Relaxed structures from a DFT study of these cases:
- an O vacancy near the interface of amorphous Al2O3 on amorphous InGa3Zn2O8
- an O vacancy with added H near the interface of amorphous Al2O3 on amorphous InGa3Zn2O8

They can include metastable forms and reference structures, such as a clean host or a free molecule. Learned potentials proposed many of the starting structures, and made any amorphous part.

A periodic cell (Al52Ga30HIn10O157Zn20, charge +3), relaxed in HSE06:
270
Lattice="11 0 0 0 11 0 0 0 25.3497" pbc="T T T"
O 7.753 9.435 0.243
Ga 8.169 3.886 0.3
H 8.582 6.289 0.283
O 5.492 7.109 0.374
O 10.936 9.781 0.352
In 2.682 3.73 0.514
Zn 7.19 0.349 0.598
Zn 3.543 0.569 0.668
Ga 5.546 5.249 1.039
O 8.801 5.66 0.996
Ga 3.462 7.217 1.055
O 5.821 3.256 1.211
O 3.696 5.344 1.234
Ga 9.354 9.337 1.16
Zn 10.923 2.952 1.507
In 0.15 6.313 1.506
O 1.702 7.599 1.453
O 0.286 1.088 1.7
O 3.092 2.154 1.724
O 9.021 3.096 1.664
Zn 1.363 9.472 1.661
O 3.208 9.992 1.655
O 6.116 0.4 2.228
O 9.806 7.837 2.223
O 0.795 4.498 2.294
O 8.831 10.743 2.251
Ga 5.977 2.155 2.659
O 6.045 5.675 2.804
O 4.022 7.773 2.754
Zn 8.18 6.437 2.904
O 7.256 8.128 3.023
Ga 10.277 0.484 3.153
Ga 3.771 9.803 3.386
Ga 2.866 1.986 3.518
Zn 8.777 3.599 3.471
O 0.3 9.878 3.511
Ga 5.65 7.479 3.552
In 7.189 10.145 3.556
O 0.716 6.702 3.814
O 7.269 2.443 3.927
O 4.628 2.65 3.883
Zn 4.776 4.721 3.939
Ga 10.592 8.169 3.955
O 2.893 0.301 4.116
Ga 1.237 4.758 4.08
Zn 2.626 7.135 4.113
O 9.947 1.926 4.307
O 8.67 5.271 4.332
O 5.345 9.565 4.321
O 3.026 5.281 4.543
O 1.757 2.937 4.565
O 2.868 8.844 4.943
O 8.597 10.712 4.987
Zn 1.554 10.323 5.062
Ga 8.224 1.521 5.263
O 5.181 7.181 5.304
Ga 5.427 2.501 5.589
O 5.875 4.298 5.619
O 9.883 8.044 5.594
O 0.446 4.678 5.782
O 6.513 1.093 6.014
Zn 10.586 2.927 5.989
Ga 4.452 8.774 6.014
In 7.746 5.022 6.255
O 8.638 2.867 6.529
In 2.339 3.835 6.539
Zn 4.729 5.812 6.537
Zn 10.687 6.362 6.519
O 0.532 10.32 6.638
O 3.998 2.475 6.742
In 9.055 9.605 6.737
O 4.431 10.399 6.95
O 7.043 9.199 7.238
O 1.244 7.128 7.38
Ga 6.191 10.809 7.357
O 0.906 2.456 7.459
O 9.175 5.72 7.467
O 3.407 5.126 7.688
O 6.279 5.956 7.726
Zn 1.478 0.575 7.774
O 4.145 8.033 7.835
Ga 0.795 8.8 7.753
O 8.898 0.297 8.092
Ga 4.423 1.974 8.451
In 8.049 2.204 8.548
O 10.073 8.886 8.479
O 6.108 1.204 8.636
Zn 2.739 6.705 8.645
Ga 3.806 9.803 8.689
In 6.146 7.845 8.787
O 3.149 0.777 8.89
O 1.968 9.615 8.858
Ga 5.61 4.842 9.128
O 7.222 3.988 9.226
Ga 0.402 2.742 9.259
Zn 8.875 5.109 9.254
O 9.684 3.219 9.533
O 4.514 3.365 9.635
O 5.465 9.754 9.57
O 0.266 0.895 9.738
O 1.625 3.991 9.83
Ga 9.617 10.949 9.797
Ga 9.47 7.949 9.932
O 4.924 6.313 10.008
O 7.748 7.388 9.999
Zn 1.933 0.113 10.383
O 10.04 6.274 10.384
Zn 6.31 0.255 10.53
O 2.048 6.97 10.55
O 8.223 1.023 10.56
Ga 3.103 3.414 10.818
O 9.812 9.498 11.002
In 0.736 5.451 11.158
O 3.012 9.823 11.27
O 2.482 1.818 11.518
In 9.159 2.607 11.667
Zn 7.887 6.336 11.743
Ga 4.518 6.374 11.789
Ga 2.204 8.31 11.826
O 5.375 1.043 12.038
O 0 3.571 11.978
O 3.593 4.706 12.042
O 8.248 4.476 12.155
Zn 3.738 0.175 12.466
O 6.131 6.904 12.475
O 10.355 1.127 12.829
Ga 1.133 1.599 12.813
Ga 9.903 9.11 12.849
O 3.512 7.496 12.902
O 8.558 7.842 12.988
O 0.685 8.351 12.979
O 0.676 5.674 13.278
Ga 6.237 1.865 13.395
O 2.062 0.12 13.481
O 8.078 2.134 13.617
Ga 6.809 8.262 13.562
O 6.024 3.67 13.673
Al 0.099 4.087 13.683
Zn 4.152 4.139 13.762
Al 7.843 4.104 13.825
O 6.61 10.051 13.776
O 1.341 2.899 14.066
Al 0.774 7.088 14.267
O 9.767 10.042 14.429
Ga 9.504 0.951 14.562
O 9.591 4.077 14.599
Al 3.787 7.513 14.693
O 7.528 5.616 14.798
O 4.256 5.739 14.992
O 5.573 1.374 15.107
O 5.777 7.652 15.102
O 3.448 9.284 15.074
Al 2.118 10.511 15.095
O 2.172 6.829 15.262
O 10.408 7.301 15.324
Al 6.537 10.86 15.305
O 3.367 3.458 15.505
Al 5.914 5.842 15.617
Al 8.84 6.514 15.665
Al 1.556 2.553 15.823
O 8.128 0.398 15.89
O 10.61 1.93 15.875
Al 2.663 5.177 15.899
Al 10.027 9.013 15.932
O 2.39 0.989 16.029
O 8.316 8.218 16.026
O 0.798 9.684 15.959
Al 4.879 2.724 16.137
O 0.978 4.317 16.124
Al 9.869 3.558 16.354
O 5.871 4.174 16.457
O 5.826 9.832 16.524
Al 6.671 8.243 16.726
Al 4.172 9.328 16.694
O 8.174 2.907 16.933
O 9.053 5.212 16.909
O 6.756 6.419 17.178
O 4.213 7.689 17.223
Al 7.384 4.463 17.31
Al 8.104 1.242 17.438
O 3.084 10.233 17.627
O 4.475 2.006 17.659
O 2.755 5.334 17.672
Al 1.325 9.672 17.653
O 1.7 2.565 17.823
Al 2.868 1.063 17.883
O 10.263 9.108 17.915
O 10.44 3.476 18.143
Al 1.208 4.386 18.074
Al 2.962 7.004 18.224
O 1.524 8.034 18.187
O 6.692 0.651 18.329
O 9.524 0.828 18.417
O 0.186 5.797 18.389
O 1.061 0.215 18.509
Al 0.082 1.818 18.488
O 7.025 8.603 18.452
Al 9.558 5.118 18.795
Al 10.88 7.472 18.829
Al 7.343 6.87 18.904
O 7.589 4.837 19.034
O 9.106 6.921 19.108
Al 5.31 1.619 19.197
Al 9.62 10.231 19.18
Al 6.59 10.116 19.352
O 3.587 0.944 19.646
O 3.135 6.857 19.985
O 6.035 6.44 20.095
O 6.158 2.921 20.176
O 1.651 4.389 20.208
O 5.246 9.249 20.21
O 8.17 10.228 20.206
O 0.55 1.798 20.26
Al 1.192 0.087 20.352
Al 6.328 4.686 20.469
O 9.875 4.663 20.473
O 0.516 7.341 20.522
O 2.43 9.769 20.475
O 10.751 10.002 20.486
O 5.827 0.527 20.604
Al 4.076 10.544 20.716
Al 2.945 5.393 20.903
Al 2.196 8.086 21.085
Al 5.479 7.73 21.195
Al 1.177 3.035 21.273
Al 0.151 5.733 21.254
O 4.371 4.498 21.374
Al 6.734 1.781 21.562
O 7.263 8.199 21.796
Al 7.927 9.843 21.89
O 8.405 2.419 22.03
Al 9.075 4.221 21.989
O 7.366 4.89 21.987
O 3.818 8.187 21.983
O 1.033 0.129 22.225
Al 0.033 9.656 22.223
O 2.555 2.427 22.289
O 1.855 5.962 22.253
O 0.11 3.917 22.39
O 3.942 0.021 22.529
O 9.79 6.14 22.459
Al 4.123 3.249 22.596
Al 8.723 7.5 22.663
O 1.174 8.443 22.747
O 9.397 9.168 22.698
O 7.062 0.107 22.767
O 5.662 2.408 22.841
O 5.418 6.627 22.85
Al 2.397 0.771 23.056
Al 6.734 5.705 23.419
Al 5.426 10.87 23.501
Al 4.366 7.816 23.579
Al 8.835 2.008 23.703
Al 1.527 7.007 23.688
O 9.245 3.854 24.041
Al 10.972 4.411 24.069
O 7.777 7.038 24.131
O 5.463 9.155 24.061
O 10.063 1.006 24.263
O 4.093 3.465 24.361
O 3.028 7.346 24.55
O 1.992 0.627 24.738
Al 5.713 2.634 24.739
O 0.447 6.013 24.696
O 6.59 4.628 24.804
O 7.511 2.083 24.901
O 5.218 0.846 24.962
Al 6.668 8.212 25.002
O 0.828 3.352 25.133
Al 0.305 0.504 25.336

A periodic cell (Al52Ga30HIn10O157Zn20, charge +3), relaxed in HSE06:
270
Lattice="11 0 0 0 11 0 0 0 25.3497" pbc="T T T"
O 7.76 9.407 0.226
H 8.089 6.2 0.307
Ga 8.008 3.784 0.362
O 5.515 7.16 0.391
O 10.942 9.745 0.361
In 2.736 3.795 0.538
Zn 7.118 0.295 0.55
Zn 3.549 0.613 0.644
Ga 3.591 7.223 1.048
Ga 5.747 5.336 1.091
O 7.919 5.623 1.073
O 6.062 3.318 1.242
O 3.845 5.352 1.234
Ga 9.357 9.275 1.158
Zn 0.018 2.946 1.464
O 1.838 7.645 1.455
O 9.171 3.291 1.647
In 0.348 6.336 1.551
Zn 1.413 9.501 1.648
O 0.307 1.07 1.693
O 3.166 2.196 1.728
O 3.245 10.048 1.657
O 6.149 0.415 2.235
O 9.811 7.703 2.156
O 0.944 4.486 2.281
O 8.864 10.68 2.264
Ga 6.047 2.169 2.676
O 4.07 7.828 2.776
O 6.004 5.735 2.934
Zn 8.125 6.398 2.981
Ga 10.3 0.457 3.144
O 7.31 8.143 3.133
Ga 3.797 9.817 3.387
Ga 2.911 1.983 3.514
Zn 8.872 3.594 3.485
O 0.302 9.826 3.483
Ga 5.673 7.528 3.632
In 7.209 10.166 3.579
O 0.756 6.694 3.781
O 7.36 2.438 3.913
O 4.681 2.64 3.891
Ga 10.576 8.124 3.927
Zn 4.773 4.711 3.965
O 2.88 0.3 4.112
Ga 1.296 4.742 4.097
Zn 2.671 7.154 4.114
O 10.005 1.905 4.304
O 8.717 5.252 4.378
O 5.358 9.605 4.352
O 1.823 2.94 4.581
O 3.051 5.306 4.584
O 2.87 8.857 4.961
Zn 1.536 10.309 5.043
O 8.631 10.716 5.004
Ga 8.266 1.52 5.272
O 5.169 7.227 5.367
Ga 5.437 2.494 5.619
O 9.896 8.018 5.576
O 5.896 4.283 5.654
O 0.477 4.668 5.784
O 6.541 1.095 6.01
Zn 10.624 2.91 5.994
Ga 4.428 8.802 6.055
In 7.769 5.003 6.283
O 8.681 2.853 6.54
Zn 4.749 5.812 6.544
Zn 10.704 6.349 6.526
In 2.361 3.83 6.576
O 0.526 10.307 6.628
In 9.08 9.591 6.737
O 4.009 2.46 6.765
O 4.444 10.418 6.988
O 7.065 9.202 7.253
O 1.276 7.115 7.368
Ga 6.214 10.81 7.353
O 0.93 2.438 7.471
O 9.203 5.708 7.486
O 3.446 5.117 7.715
O 6.297 5.97 7.735
Ga 0.815 8.785 7.741
Zn 1.498 0.549 7.778
O 4.139 8.056 7.879
O 8.919 0.282 8.109
Ga 4.446 1.964 8.475
O 10.091 8.84 8.458
O 6.131 1.196 8.64
In 8.068 2.193 8.551
Zn 2.764 6.706 8.653
Ga 3.818 9.816 8.739
In 6.156 7.851 8.796
O 1.963 9.646 8.837
O 3.166 0.781 8.925
Ga 5.613 4.842 9.121
O 7.228 3.982 9.194
Ga 0.411 2.735 9.267
Zn 8.883 5.1 9.269
O 9.693 3.214 9.539
O 5.482 9.747 9.606
O 4.535 3.358 9.653
O 0.267 0.899 9.762
O 1.637 3.986 9.827
Ga 9.622 10.953 9.817
Ga 9.482 7.938 9.923
O 4.932 6.309 10.012
O 7.758 7.387 10.004
Zn 1.929 0.12 10.396
O 10.045 6.267 10.4
Zn 6.33 0.247 10.544
O 2.049 6.975 10.544
O 8.23 1.022 10.574
Ga 3.112 3.41 10.82
O 9.824 9.489 10.994
In 0.75 5.448 11.156
O 3.019 9.819 11.252
O 2.49 1.819 11.529
In 9.167 2.609 11.67
Zn 7.894 6.337 11.741
Ga 4.524 6.37 11.79
Ga 2.208 8.31 11.822
O 5.377 1.044 12.037
O 0.008 3.571 11.975
O 3.586 4.71 12.043
O 8.244 4.473 12.146
Zn 3.744 0.17 12.46
O 6.136 6.899 12.478
O 10.358 1.126 12.828
Ga 1.138 1.593 12.817
Ga 9.907 9.105 12.844
O 3.515 7.498 12.898
O 8.561 7.841 12.989
O 0.69 8.35 12.976
O 0.687 5.673 13.276
Ga 6.236 1.868 13.392
O 2.067 0.108 13.476
O 8.077 2.136 13.614
Ga 6.809 8.262 13.557
O 6.021 3.673 13.667
Al 0.106 4.088 13.679
Zn 4.147 4.137 13.759
Al 7.842 4.103 13.817
O 6.603 10.049 13.77
O 1.343 2.896 14.065
Al 0.779 7.087 14.264
O 9.772 10.041 14.422
Ga 9.503 0.949 14.558
O 9.593 4.078 14.586
Al 3.787 7.512 14.688
O 7.527 5.613 14.791
O 4.253 5.739 14.987
O 5.569 1.375 15.102
O 5.773 7.651 15.098
O 3.449 9.279 15.076
Al 2.121 10.507 15.095
O 2.173 6.83 15.263
O 10.41 7.301 15.316
Al 6.528 10.859 15.299
O 3.362 3.46 15.502
Al 5.912 5.842 15.608
Al 8.841 6.515 15.651
Al 1.554 2.551 15.82
O 8.123 0.394 15.878
O 10.609 1.929 15.87
Al 2.663 5.178 15.898
Al 10.029 9.011 15.924
O 2.387 0.988 16.025
O 8.316 8.218 16.011
O 0.799 9.679 15.957
Al 4.876 2.725 16.132
O 0.973 4.317 16.116
Al 9.869 3.559 16.34
O 5.868 4.175 16.449
O 5.82 9.829 16.518
Al 6.674 8.244 16.713
Al 4.168 9.319 16.7
O 8.173 2.907 16.91
O 9.058 5.214 16.895
O 6.76 6.419 17.165
O 4.208 7.682 17.235
Al 7.389 4.465 17.284
Al 8.097 1.244 17.421
O 3.079 10.233 17.623
O 4.467 2.009 17.651
O 2.746 5.327 17.672
Al 1.324 9.669 17.653
O 1.692 2.565 17.822
Al 2.863 1.064 17.88
O 10.258 9.101 17.903
O 10.433 3.476 18.131
Al 1.194 4.384 18.059
Al 2.957 6.993 18.234
O 1.523 8.032 18.195
O 6.685 0.653 18.309
O 9.513 0.824 18.401
O 0.181 5.798 18.382
O 7.028 8.606 18.438
O 1.05 0.215 18.503
Al 0.07 1.815 18.477
Al 9.553 5.115 18.787
Al 10.873 7.472 18.825
Al 7.339 6.875 18.888
O 7.598 4.829 19.008
O 9.101 6.919 19.105
Al 5.305 1.615 19.186
Al 9.604 10.224 19.162
Al 6.578 10.119 19.336
O 3.585 0.944 19.635
O 3.118 6.834 19.999
O 6.016 6.426 20.057
O 6.164 2.913 20.159
O 1.604 4.397 20.242
O 5.223 9.244 20.171
O 8.158 10.229 20.19
Al 1.158 0.084 20.349
O 0.515 1.792 20.253
Al 6.352 4.676 20.421
O 9.873 4.658 20.464
O 0.505 7.34 20.522
O 2.402 9.775 20.455
O 10.728 9.985 20.473
O 5.824 0.516 20.584
Al 4.056 10.537 20.699
Al 2.922 5.376 20.934
Al 2.175 8.093 21.068
Al 0.152 5.724 21.241
Al 5.455 7.722 21.154
Al 1.12 3.026 21.286
O 4.335 4.466 21.394
Al 6.744 1.764 21.548
O 7.248 8.182 21.756
O 7.369 4.905 21.927
O 3.792 8.225 21.947
Al 7.917 9.823 21.869
Al 9.076 4.231 21.987
O 8.399 2.434 22.052
O 0.997 0.108 22.221
Al 0.01 9.627 22.21
O 2.504 2.399 22.267
O 1.82 5.936 22.282
O 0.043 3.879 22.42
O 3.916 0.022 22.512
O 9.787 6.121 22.457
Al 4.081 3.193 22.582
Al 8.692 7.462 22.636
O 7.057 0.09 22.738
O 1.166 8.432 22.745
O 9.376 9.132 22.686
O 5.628 2.347 22.802
O 5.38 6.649 22.795
Al 2.363 0.754 23.05
Al 6.661 5.663 23.348
Al 4.336 7.843 23.533
Al 5.415 10.899 23.465
Al 8.868 2.049 23.723
Al 1.515 7.005 23.703
O 5.45 9.169 24.023
O 9.207 3.881 24.116
Al 10.937 4.426 24.097
O 7.717 6.993 24.084
O 10.082 1.022 24.271
O 4.037 3.339 24.352
O 3.042 7.317 24.533
O 6.431 4.5 24.615
O 1.985 0.592 24.736
Al 5.721 2.667 24.669
O 0.404 6.046 24.737
O 7.518 2.04 24.893
Al 6.665 8.222 24.94
O 5.244 0.848 24.956
O 0.894 3.405 25.113
Al 0.302 0.466 25.334

A periodic cell (Al52Ga30HIn10O157Zn20, charge +1), relaxed in HSE06:
270
Lattice="11 0 0 0 11 0 0 0 25.3497" pbc="T T T"
Ga 8.38 3.872 0.044
O 0.194 10.221 0.128
In 2.477 3.775 0.32
Zn 3.549 0.631 0.701
Zn 7.302 0.392 0.771
O 6.077 7.114 0.807
Ga 5.566 5.136 0.901
Ga 3.116 7.107 1.032
O 5.685 3.196 1.123
O 3.728 5.35 1.069
O 1.385 7.557 1.377
In 10.934 6.118 1.501
Zn 1.269 9.493 1.494
O 2.994 2.293 1.676
O 3.099 10.07 1.705
O 0.131 1.276 1.752
O 8.828 3.734 1.772
O 5.88 0.398 2.162
O 8.556 10.951 2.225
Zn 10.522 2.988 2.367
O 0.754 4.496 2.471
Ga 5.802 2.144 2.606
O 4.001 7.697 2.558
Ga 5.775 7.298 2.727
O 9.74 7.29 2.656
O 6.065 5.402 2.758
Ga 10.133 0.339 3.005
Zn 7.809 4.323 3.295
O 7.171 8.21 3.34
O 0.245 9.839 3.399
Ga 3.707 10.044 3.416
Ga 2.7 2.137 3.453
In 7.093 10.243 3.56
O 7.161 2.533 3.813
O 4.524 2.661 3.892
Ga 10.845 8.077 3.889
Zn 4.776 4.716 4
O 2.709 0.476 4.102
O 1.116 6.801 4.112
O 10.002 1.897 4.155
Ga 1.285 4.918 4.215
Zn 8.44 7.094 4.177
Zn 3.019 7.174 4.264
O 5.239 9.979 4.421
O 1.645 3.007 4.631
O 8.473 5.321 4.736
O 3.107 5.177 4.79
O 2.84 9.033 4.883
Zn 1.412 10.393 4.957
O 8.57 10.804 4.98
Ga 8.285 1.679 5.061
O 4.926 7.304 5.086
O 9.828 8.016 5.474
Ga 5.37 2.524 5.577
O 5.836 4.301 5.697
Zn 10.724 2.897 5.808
O 0.494 4.725 5.935
Ga 4.472 8.933 5.891
O 6.596 1.252 6.027
Zn 4.738 6.003 6.417
O 8.787 2.836 6.477
In 2.413 3.889 6.605
In 7.693 4.91 6.609
Zn 10.679 6.363 6.625
O 0.481 10.293 6.603
In 9.131 9.682 6.677
O 3.984 2.454 6.797
O 4.467 10.479 6.988
O 7.097 9.274 7.228
Ga 6.246 10.879 7.224
O 0.958 2.417 7.475
O 1.291 7.106 7.459
O 9.177 5.864 7.65
Zn 1.572 0.559 7.698
O 6.228 6.151 7.673
Ga 0.825 8.793 7.735
O 3.634 5.132 7.792
O 4.139 8.116 7.822
O 8.978 0.281 8.144
In 8.074 2.161 8.421
O 10.09 8.821 8.422
Ga 4.487 1.953 8.486
O 6.156 1.149 8.646
O 7.113 4.015 8.712
Zn 2.847 6.768 8.679
Ga 3.844 9.841 8.691
In 6.16 7.926 8.787
O 1.966 9.723 8.776
Ga 5.377 4.899 8.89
O 3.193 0.796 8.959
Ga 0.368 2.721 9.23
Zn 8.869 5.061 9.33
O 9.626 3.205 9.533
O 4.557 3.337 9.689
O 5.425 9.714 9.692
O 1.609 3.965 9.832
O 0.229 0.94 9.875
Ga 9.466 7.907 9.865
Ga 9.616 10.948 9.858
O 4.888 6.332 9.993
O 7.732 7.427 10.033
Zn 1.909 0.117 10.365
Zn 6.328 0.225 10.529
O 9.985 6.261 10.507
O 8.212 0.994 10.608
O 2.028 6.975 10.567
Ga 3.104 3.387 10.814
O 9.833 9.452 10.992
In 0.741 5.436 11.155
O 2.953 9.81 11.27
O 2.501 1.809 11.564
In 9.162 2.552 11.681
Zn 7.919 6.326 11.739
Ga 4.532 6.355 11.778
Ga 2.211 8.286 11.864
O 10.975 3.556 11.977
O 3.578 4.696 12.042
O 5.381 1.004 12.055
O 8.199 4.418 12.136
Zn 3.726 0.154 12.441
O 6.146 6.851 12.49
Ga 1.142 1.561 12.832
Ga 9.905 9.067 12.843
O 10.359 1.104 12.871
O 3.533 7.471 12.928
O 8.569 7.797 13.022
O 0.688 8.319 13.01
O 0.686 5.637 13.286
Ga 6.239 1.817 13.411
O 2.063 0.082 13.496
O 8.078 2.101 13.644
Ga 6.817 8.214 13.575
O 6.017 3.621 13.718
Al 0.085 4.057 13.677
Zn 4.153 4.123 13.749
Al 7.84 4.062 13.831
O 6.63 10.004 13.803
O 1.316 2.871 14.084
Al 0.779 7.047 14.278
O 9.76 9.999 14.433
Ga 9.508 0.915 14.591
O 9.592 4.054 14.615
Al 3.806 7.475 14.741
O 7.536 5.562 14.825
O 4.27 5.694 15.008
O 5.585 1.324 15.124
O 5.814 7.601 15.121
O 3.468 9.26 15.076
Al 2.123 10.465 15.109
O 2.176 6.776 15.269
O 10.419 7.25 15.342
Al 6.553 10.816 15.328
O 3.362 3.42 15.499
Al 5.925 5.79 15.646
Al 8.857 6.456 15.687
Al 1.522 2.51 15.839
O 8.143 0.359 15.916
O 10.606 1.905 15.915
Al 2.655 5.12 15.895
Al 10.03 8.965 15.937
O 2.365 0.955 16.024
O 8.335 8.163 16.047
O 0.788 9.639 15.958
Al 4.882 2.687 16.129
O 0.951 4.269 16.167
Al 9.903 3.555 16.398
O 5.883 4.124 16.502
O 5.846 9.783 16.549
Al 6.696 8.193 16.749
Al 4.183 9.308 16.708
O 9.075 5.175 16.947
O 8.2 2.87 16.961
O 4.194 7.632 17.114
O 6.771 6.365 17.213
Al 7.412 4.419 17.349
Al 8.128 1.207 17.464
O 4.455 1.923 17.623
O 3.039 10.183 17.596
O 2.776 5.294 17.655
Al 1.28 9.622 17.666
O 1.686 2.518 17.825
Al 2.835 1.007 17.87
O 10.283 9.078 17.94
Al 1.262 4.334 18.149
O 10.423 3.438 18.249
Al 2.961 6.982 18.155
O 1.508 7.972 18.159
O 6.713 0.609 18.338
O 0.208 5.722 18.444
O 1.06 0.18 18.521
O 9.533 0.783 18.457
Al 0.082 1.778 18.533
O 7.089 8.548 18.471
Al 9.593 5.072 18.913
Al 7.395 6.823 18.931
Al 10.909 7.401 18.881
O 7.624 4.778 19.087
O 9.143 6.869 19.127
Al 5.282 1.535 19.154
Al 9.632 10.181 19.229
Al 6.61 10.067 19.366
O 3.551 0.906 19.626
O 5.02 9.279 19.748
O 3.257 6.871 19.884
O 6.101 2.849 20.108
O 1.821 4.3 20.09
O 6.056 6.439 20.09
O 8.195 10.151 20.247
O 0.589 1.777 20.285
Al 1.224 0.052 20.37
Al 6.25 4.648 20.47
O 0.557 7.237 20.546
O 2.407 9.687 20.481
O 10.789 9.956 20.508
O 5.803 0.403 20.585
O 9.858 4.768 20.71
Al 4.038 10.486 20.657
Al 3.069 5.382 20.761
Al 5.358 7.907 20.841
Al 2.22 7.975 21.137
Al 1.364 2.995 21.239
O 4.487 4.504 21.278
Al 6.638 1.692 21.479
Al 0.296 5.667 21.452
O 8.339 2.191 21.774
O 6.701 8.567 21.758
Al 8.873 3.897 21.874
O 3.933 8.152 21.895
O 7.333 4.814 21.951
Al 7.931 9.731 21.959
O 2.13 6.07 22.101
O 1.127 0.122 22.236
O 2.759 2.355 22.159
Al 0.14 9.619 22.231
O 0.51 3.981 22.39
O 4.033 10.903 22.499
Al 4.211 3.304 22.577
O 1.277 8.402 22.749
O 7.167 0.177 22.837
O 5.733 2.445 22.804
O 9.481 9.452 22.869
Al 2.54 0.757 23.032
O 10.651 6.281 23.031
O 5.246 6.36 23.349
Al 6.786 5.732 23.374
Al 8.547 1.695 23.515
Al 4.383 7.81 23.534
O 9.252 3.565 23.634
Al 5.488 10.739 23.55
Al 1.584 6.838 23.659
O 7.822 7.074 23.965
Al 10.984 4.324 24.088
Al 9.522 6.84 24.212
O 5.448 9.072 24.204
O 9.824 0.829 24.286
O 4.097 3.47 24.318
O 3.012 7.526 24.561
O 2.12 0.898 24.689
Al 5.678 2.564 24.734
O 6.778 4.652 24.798
O 1.305 5.429 24.773
Ga 9.57 9.947 24.755
O 5.178 0.823 24.892
O 7.512 2.092 24.92
Al 6.813 8.21 24.989
O 0.535 2.967 25.104
H 10.116 8.045 25.092
O 9.72 5.395 25.249
Al 0.402 1.106 25.317
O 7.833 9.624 25.261
